Relaxed structures: I-42d SiO2(110) on Ibam SiSe2(110)

5 cells of SiO2(110) on 4 of SiSe2(110), with [3-3-1] along [1-10]; the film is strained by +4.5% and +0.9% in the plane and −1.4% along its normal. The learned potential PET-MAD placed the film on the substrate, for up to three pairs of terminations. DFT then relaxed up to 6 Å on each side of the interface, with the rest of the substrate held and the rest of the film rigid, and the same atoms of each slab alone.

The interface (110 O, 64 Se and 87 Si atoms), relaxed in r2SCAN+rVV10:
261
Lattice="0 11.3601 0 -11.7015 0 0 0 0 51.84" pbc="T T F"
Se -5.868 3.573 6.808
Se -0.018 3.573 6.808
Se -8.794 9.253 6.808
Se -2.943 9.253 6.808
Se -8.796 5.561 8.148
Se -2.945 5.561 8.148
Se -5.87 11.241 8.148
Se -0.019 11.241 8.148
Si -10.257 3.853 8.532
Si -7.332 3.853 8.531
Si -4.407 3.853 8.532
Si -1.481 3.853 8.531
Si -10.257 9.533 8.531
Si -7.332 9.533 8.532
Si -4.406 9.533 8.531
Si -1.481 9.533 8.532
Se -8.797 2.138 8.883
Se -2.946 2.138 8.883
Se -5.871 7.819 8.883
Se -0.021 7.819 8.883
Se -5.869 4.134 10.259
Se -0.018 4.134 10.259
Se -8.794 9.814 10.259
Se -2.943 9.814 10.259
Se -5.851 0.337 11.928
Se 0 0.337 11.928
Se -8.776 6.017 11.928
Se -2.925 6.017 11.928
Se -8.776 2.368 13.193
Se -2.925 2.368 13.193
Se -5.851 8.048 13.193
Se 0 8.048 13.193
Si -10.239 0.674 13.649
Si -7.314 0.674 13.649
Si -4.388 0.674 13.649
Si -1.463 0.674 13.649
Si -10.239 6.354 13.649
Si -7.314 6.354 13.649
Si -4.388 6.354 13.649
Si -1.463 6.354 13.649
Se -5.851 4.661 14.105
Se 0 4.661 14.105
Se -8.776 10.341 14.105
Se -2.925 10.341 14.105
Se -5.851 1.011 15.37
Se 0 1.011 15.37
Se -8.776 6.691 15.37
Se -2.925 6.691 15.37
Se -8.776 2.84 17.027
Se -2.925 2.84 17.027
Se -5.851 8.52 17.027
Se 0 8.52 17.027
Se -5.851 4.871 18.292
Se 0 4.871 18.292
Se -8.776 10.551 18.292
Se -2.925 10.551 18.292
Si -10.239 3.177 18.748
Si -7.314 3.177 18.748
Si -4.388 3.177 18.748
Si -1.463 3.177 18.748
Si -10.239 8.857 18.748
Si -7.314 8.857 18.748
Si -4.388 8.857 18.748
Si -1.463 8.857 18.748
Se -5.851 1.484 19.204
Se 0 1.484 19.204
Se -8.776 7.164 19.204
Se -2.925 7.164 19.204
Se -8.776 3.514 20.469
Se -2.925 3.514 20.469
Se -5.851 9.194 20.469
Se 0 9.194 20.469
Se -8.93 11.009 21.628
Se -2.783 10.736 22.033
Se -10.048 6.577 22.508
Se -6.395 5.808 22.77
Se -0.046 1.675 23.035
Si -7.851 0.218 23.347
Si -2.127 0.736 23.484
Se -6.938 2.359 23.583
Se -5.824 10.477 23.716
Si -8.366 6.036 23.883
Se -3.613 7.905 24.111
Se -1.429 4.778 24.227
Si -11.093 5.768 24.391
Si -5.499 1.066 24.734
Si -5.407 6.614 24.663
Se -3.414 2.025 24.855
Si -11.024 0.942 25.032
Se -7.439 7.959 25.075
Se -9.345 4.546 25.277
Si -1.994 6.734 25.289
Se -9.075 11.268 25.395
Se -0.97 10.714 25.461
Se -11.643 7.6 25.613
Se -5.104 4.771 25.989
O -11.192 2.126 26.159
O -5.99 0.872 26.287
O -2.662 6.646 26.78
Si -7.695 8.483 27.382
Si -3.587 5.551 27.516
O -6.953 9.915 27.492
Si -6.301 0.061 27.629
Si -0.865 10.801 27.734
Si -11.119 2.153 27.771
O -6.898 7.246 28.049
O -9.204 8.488 27.967
O -11.689 9.498 28.117
O -2.6 4.465 28.184
O -0.177 0.802 28.3
O -9.591 2.231 28.275
O -0.174 3.467 28.304
O -2.339 10.57 28.343
O -4.889 11.24 28.379
O -7.265 0.98 28.532
O -4.459 6.22 28.683
Si -10.407 8.997 28.955
Si -1.283 4.294 29.123
Si -8.31 1.984 29.22
Si -5.853 6.824 29.212
Si -3.541 11.194 29.225
O -7.624 3.392 29.637
O -0.663 5.704 29.616
O -3.06 1.295 29.717
O -9.88 10.316 29.714
O -5.471 8.235 29.878
O -10.891 7.853 29.994
O -6.524 5.738 30.198
O -1.729 3.471 30.436
O -3.837 10.27 30.518
O -8.815 1.258 30.577
Si -11.597 6.587 30.744
Si -6.969 4.301 30.81
Si -2.285 2.041 30.92
Si -4.562 8.92 31.011
Si -9.283 11.126 30.96
O -1.039 1.142 31.435
O -5.698 3.492 31.42
O -10.417 5.722 31.445
O -8.024 10.223 31.426
O -3.416 7.896 31.473
O -0.977 7.025 31.885
O -8.058 4.608 31.976
O -3.356 2.309 32.097
O -10.413 11.335 32.094
O -5.605 9.22 32.197
Si -11.622 0.932 32.588
Si -4.601 3.204 32.588
Si -9.282 5.476 32.588
Si -2.261 7.748 32.588
Si -6.942 10.02 32.588
O -6.453 0.118 33.087
O -11.133 2.39 33.087
O -4.112 4.662 33.087
O -8.793 6.934 33.087
O -1.772 9.206 33.087
O -0.6 0.116 33.806
O -5.28 2.388 33.806
O -9.961 4.66 33.806
O -2.94 6.932 33.806
O -7.621 9.204 33.806
Si -5.771 0.932 34.304
Si -10.452 3.204 34.304
Si -3.431 5.476 34.304
Si -8.111 7.748 34.304
Si -1.09 10.02 34.304
O -4.53 0.039 34.834
O -9.211 2.311 34.834
O -2.19 4.583 34.834
O -6.871 6.855 34.834
O -11.552 9.127 34.834
O -6.869 1.178 35.466
O -11.549 3.45 35.466
O -4.528 5.722 35.466
O -9.209 7.995 35.466
O -2.188 10.267 35.466
Si -8.112 2.068 35.995
Si -1.091 4.34 35.995
Si -5.771 6.612 35.995
Si -10.452 8.884 35.995
Si -3.431 11.156 35.995
O -2.942 1.254 36.493
O -7.623 3.526 36.493
O -0.602 5.798 36.493
O -5.282 8.07 36.493
O -9.963 10.342 36.493
O -8.791 1.252 37.213
O -1.77 3.524 37.213
O -6.45 5.796 37.213
O -11.131 8.068 37.213
O -4.11 10.34 37.213
Si -2.26 2.068 37.711
Si -6.941 4.34 37.711
Si -11.622 6.612 37.711
Si -4.601 8.884 37.711
Si -9.281 11.156 37.711
O -1.02 1.175 38.241
O -5.701 3.447 38.241
O -10.381 5.719 38.241
O -3.36 7.991 38.241
O -8.041 10.263 38.241
O -10.379 0.042 38.872
O -3.358 2.314 38.872
O -8.039 4.586 38.872
O -1.018 6.859 38.872
O -5.699 9.131 38.872
Si -11.622 0.932 39.401
Si -4.601 3.204 39.401
Si -9.282 5.476 39.401
Si -2.261 7.748 39.401
Si -6.942 10.02 39.401
O -6.453 0.118 39.9
O -11.133 2.39 39.9
O -4.112 4.662 39.9
O -8.793 6.934 39.9
O -1.772 9.206 39.9
O -0.609 0.123 40.623
O -5.289 2.395 40.623
O -9.97 4.667 40.623
O -2.949 6.939 40.623
O -7.63 9.211 40.623
Si -5.831 0.96 41.131
Si -10.512 3.232 41.131
Si -3.491 5.504 41.131
Si -8.171 7.776 41.131
Si -1.151 10.048 41.131
O -4.641 0.091 41.779
O -9.322 2.362 41.779
O -2.301 4.635 41.779
O -6.981 6.907 41.779
O -11.662 9.179 41.779
O -6.984 1.221 42.223
O -11.665 3.493 42.223
O -4.644 5.765 42.223
O -9.325 8.037 42.223
O -2.304 10.309 42.223
Si -8.195 2.057 42.883
Si -1.175 4.329 42.883
Si -5.855 6.601 42.883
Si -10.536 8.873 42.883
Si -3.515 11.145 42.883
O -2.996 1.198 43.473
O -7.676 3.47 43.473
O -0.655 5.742 43.473
O -5.336 8.014 43.473
O -10.017 10.286 43.473
O -8.79 1.117 44.057
O -1.769 3.389 44.057
O -6.45 5.661 44.057
O -11.13 7.933 44.057
O -4.109 10.205 44.057
Si -1.751 1.802 44.293
Si -6.432 4.074 44.293
Si -11.112 6.346 44.293
Si -4.091 8.618 44.293
Si -8.772 10.89 44.293
O -0.721 0.991 45.045
O -5.402 3.263 45.045
O -10.082 5.535 45.045
O -3.061 7.807 45.045
O -7.742 10.079 45.045

The strained slab of I-42d SiO2(110) alone (110 O and 55 Si atoms), relaxed in r2SCAN+rVV10:
165
Lattice="0 11.3601 0 -11.7015 0 0 0 0 32" pbc="T T F"
O -0.119 0.833 6.9
O -7.115 9.943 6.904
O -2.66 7.48 7.816
Si -3.277 6.112 8.021
O -7.01 7.363 8.025
Si -7.672 8.844 8.03
O -0.002 9.662 8.042
Si -0.718 11.11 8.03
Si -11.278 1.844 8.108
O -9.267 8.576 8.064
Si -6.539 10.944 8.11
O -2.314 10.862 8.072
O -4.95 11.248 8.131
O -9.684 2.094 8.224
O -0.283 3.298 8.172
O -2.501 4.718 8.174
O -4.847 5.8 8.175
O -7.297 1.004 8.255
Si -5.98 6.613 9.028
Si -10.552 8.998 8.971
Si -3.596 11.136 9.031
Si -8.351 1.871 9.133
Si -1.259 4.198 9.097
O -0.183 0.788 9.23
O -7.064 9.834 9.232
O -7.69 3.247 9.656
O -0.552 5.494 9.717
O -3.228 1.139 9.821
O -11.102 7.801 9.903
O -5.265 7.768 9.853
O -10.036 10.194 9.889
O -6.678 5.575 10.035
O -3.898 10.022 10.154
O -1.835 3.314 10.304
O -8.766 1.082 10.47
Si -7.044 4.198 10.809
Si -11.636 6.541 10.781
Si -2.369 1.931 10.938
Si -4.603 8.779 10.894
Si -9.337 11.049 11.025
O -5.744 3.483 11.481
O -10.414 5.779 11.511
O -1.152 1.117 11.598
O -3.438 7.914 11.568
O -8.159 10.168 11.621
O -1.034 6.972 11.906
O -8.113 4.571 11.98
O -5.694 9.237 11.999
O -3.4 2.308 12.119
O -10.418 0.024 12.157
Si -11.641 0.915 12.648
Si -4.62 3.187 12.648
Si -9.301 5.458 12.648
Si -2.28 7.731 12.648
Si -6.961 10.002 12.648
O -6.472 0.1 13.146
O -11.152 2.372 13.146
O -4.132 4.644 13.146
O -8.812 6.916 13.146
O -1.791 9.188 13.146
O -0.619 0.099 13.866
O -5.3 2.37 13.866
O -9.98 4.643 13.866
O -2.959 6.915 13.866
O -7.64 9.187 13.866
Si -5.79 0.914 14.364
Si -10.471 3.186 14.364
Si -3.45 5.458 14.364
Si -8.13 7.73 14.364
Si -1.109 10.002 14.364
O -4.55 0.021 14.894
O -9.23 2.293 14.894
O -2.209 4.565 14.894
O -6.89 6.837 14.894
O -11.571 9.109 14.894
O -6.888 1.161 15.525
O -11.569 3.433 15.525
O -4.548 5.705 15.525
O -9.228 7.977 15.525
O -2.207 10.249 15.525
Si -8.131 2.05 16.054
Si -1.11 4.322 16.054
Si -5.791 6.595 16.054
Si -10.471 8.867 16.054
Si -3.45 11.139 16.054
O -2.961 1.236 16.553
O -7.642 3.508 16.553
O -0.621 5.78 16.553
O -5.302 8.052 16.553
O -9.982 10.324 16.553
O -8.81 1.234 17.272
O -1.789 3.507 17.272
O -6.47 5.779 17.272
O -11.15 8.051 17.272
O -4.129 10.323 17.272
Si -2.28 2.05 17.77
Si -6.96 4.322 17.77
Si -11.641 6.594 17.77
Si -4.62 8.866 17.77
Si -9.301 11.138 17.77
O -1.039 1.157 18.3
O -5.72 3.429 18.3
O -10.4 5.701 18.3
O -3.38 7.973 18.3
O -8.06 10.245 18.3
O -10.398 0.025 18.932
O -3.377 2.297 18.932
O -8.058 4.569 18.932
O -1.037 6.841 18.932
O -5.718 9.113 18.932
Si -11.641 0.915 19.461
Si -4.62 3.187 19.461
Si -9.301 5.458 19.461
Si -2.28 7.731 19.461
Si -6.961 10.002 19.461
O -6.472 0.1 19.959
O -11.152 2.372 19.959
O -4.132 4.644 19.959
O -8.812 6.916 19.959
O -1.791 9.188 19.959
O -0.628 0.105 20.682
O -5.309 2.377 20.682
O -9.989 4.649 20.682
O -2.968 6.922 20.682
O -7.649 9.194 20.682
Si -5.85 0.943 21.19
Si -10.531 3.215 21.19
Si -3.51 5.487 21.19
Si -8.191 7.759 21.19
Si -1.17 10.031 21.19
O -4.66 0.073 21.839
O -9.341 2.345 21.839
O -2.32 4.617 21.839
O -7.001 6.889 21.839
O -11.681 9.161 21.839
O -7.003 1.203 22.283
O -11.684 3.475 22.283
O -4.663 5.747 22.283
O -9.344 8.019 22.283
O -2.323 10.291 22.283
Si -8.215 2.039 22.943
Si -1.194 4.311 22.943
Si -5.874 6.583 22.943
Si -10.555 8.855 22.943
Si -3.534 11.127 22.943
O -3.015 1.18 23.533
O -7.696 3.452 23.533
O -0.675 5.724 23.533
O -5.355 7.996 23.533
O -10.036 10.268 23.533
O -8.809 1.099 24.117
O -1.788 3.371 24.117
O -6.469 5.643 24.117
O -11.15 7.915 24.117
O -4.129 10.187 24.117
Si -1.77 1.784 24.353
Si -6.451 4.056 24.353
Si -11.132 6.328 24.353
Si -4.111 8.6 24.353
Si -8.791 10.872 24.353
O -0.74 0.973 25.105
O -5.421 3.246 25.105
O -10.101 5.518 25.105
O -3.08 7.79 25.105
O -7.761 10.062 25.105
